Relaxed structures: W(110) on C-ended W2C(110) (ζ-Fe2N structure)

The metal film is strained to fit the substrate, and the learned potential PET-MAD placed it. DFT then relaxed the substrate's upper half and the film's two nearest planes, with the rest of the film rigid.

The substrate's slab alone (24 C and 48 W atoms), relaxed in r2SCAN+rVV10:
72
Lattice="0 -5.1952 0 15.3576 0 0 0 0 29.8531" pbc="T T F"
C 3.2 -4.058 5.502
C 10.879 -4.058 5.502
C 7.039 -3.735 5.5
C 14.717 -3.735 5.5
W 5.256 -4.722 5.756
W 12.934 -4.722 5.756
W 1.415 -3.071 5.757
W 9.094 -3.071 5.757
W 6.268 -2.126 6.526
W 13.947 -2.126 6.526
W 2.428 -0.471 6.526
W 10.107 -0.471 6.526
W 0.01 -4.768 7.279
W 7.689 -4.768 7.279
W 3.85 -3.025 7.279
W 11.529 -3.025 7.279
W 1.103 -2.272 8.242
W 8.781 -2.272 8.242
W 4.942 -0.327 8.243
W 12.62 -0.327 8.243
C 3.019 -1.313 8.284
C 6.859 -1.285 8.284
C 10.698 -1.313 8.284
C 14.537 -1.285 8.284
W 2.243 -4.761 9.183
W 9.921 -4.761 9.183
W 6.082 -3.032 9.182
W 13.761 -3.032 9.182
W 3.537 -2.176 10.085
W 11.216 -2.176 10.085
W 7.377 -0.422 10.085
W 15.056 -0.422 10.085
W 4.701 -4.753 11.025
W 12.38 -4.753 11.025
C 2.791 -3.893 11.03
C 6.63 -3.9 11.03
C 10.47 -3.893 11.03
C 14.309 -3.9 11.03
W 0.862 -3.04 11.025
W 8.541 -3.04 11.025
W 5.87 -2.195 12.017
W 13.548 -2.195 12.017
C 0.125 -1.329 11.958
C 3.964 -1.269 11.958
C 7.804 -1.329 11.958
C 11.643 -1.269 11.958
W 2.03 -0.403 12.017
W 9.709 -0.403 12.017
W 7.099 -4.777 12.895
W 14.777 -4.777 12.895
W 3.259 -3.017 12.895
W 10.938 -3.017 12.895
W 0.534 -2.228 13.841
W 8.213 -2.228 13.841
W 4.373 -0.37 13.841
W 12.052 -0.37 13.841
W 1.724 -4.733 14.611
W 9.402 -4.733 14.611
W 5.563 -3.06 14.611
W 13.242 -3.06 14.611
C 3.64 -3.889 14.904
C 7.479 -3.904 14.904
C 11.319 -3.889 14.904
C 15.158 -3.904 14.904
W 3.026 -2.021 15.45
W 10.705 -2.021 15.45
W 6.865 -0.578 15.45
W 14.544 -0.578 15.45
C 4.966 -1.384 15.752
C 12.645 -1.384 15.752
C 1.126 -1.214 15.751
C 8.805 -1.214 15.751

The strained film alone (44 W atoms), relaxed in r2SCAN+rVV10:
44
Lattice="0 -5.1952 0 15.3576 0 0 0 0 29.8531" pbc="T T F"
W 12.378 -4.869 18.138
W 15.17 -4.397 18.138
W 2.605 -3.924 18.138
W 5.397 -3.452 18.138
W 8.19 -2.98 18.138
W 10.982 -2.507 18.138
W 13.774 -2.035 18.138
W 1.209 -1.563 18.138
W 4.001 -1.091 18.138
W 6.793 -0.618 18.138
W 9.586 -0.146 18.138
W 4.701 -4.869 20.272
W 7.493 -4.397 20.272
W 10.286 -3.925 20.272
W 13.078 -3.452 20.272
W 0.513 -2.98 20.272
W 3.305 -2.508 20.272
W 6.097 -2.035 20.272
W 8.889 -1.563 20.272
W 11.682 -1.091 20.272
W 14.474 -0.619 20.272
W 1.909 -0.146 20.272
W 12.38 -4.87 22.49
W 15.172 -4.398 22.49
W 2.607 -3.925 22.49
W 5.399 -3.453 22.49
W 8.191 -2.981 22.49
W 10.984 -2.509 22.49
W 13.776 -2.036 22.49
W 1.211 -1.564 22.49
W 4.003 -1.092 22.49
W 6.795 -0.619 22.49
W 9.588 -0.147 22.49
W 4.701 -4.87 24.726
W 7.493 -4.398 24.726
W 10.286 -3.925 24.726
W 13.078 -3.453 24.726
W 0.513 -2.981 24.726
W 3.305 -2.509 24.726
W 6.097 -2.036 24.726
W 8.889 -1.564 24.726
W 11.682 -1.092 24.726
W 14.474 -0.619 24.726
W 1.909 -0.147 24.726
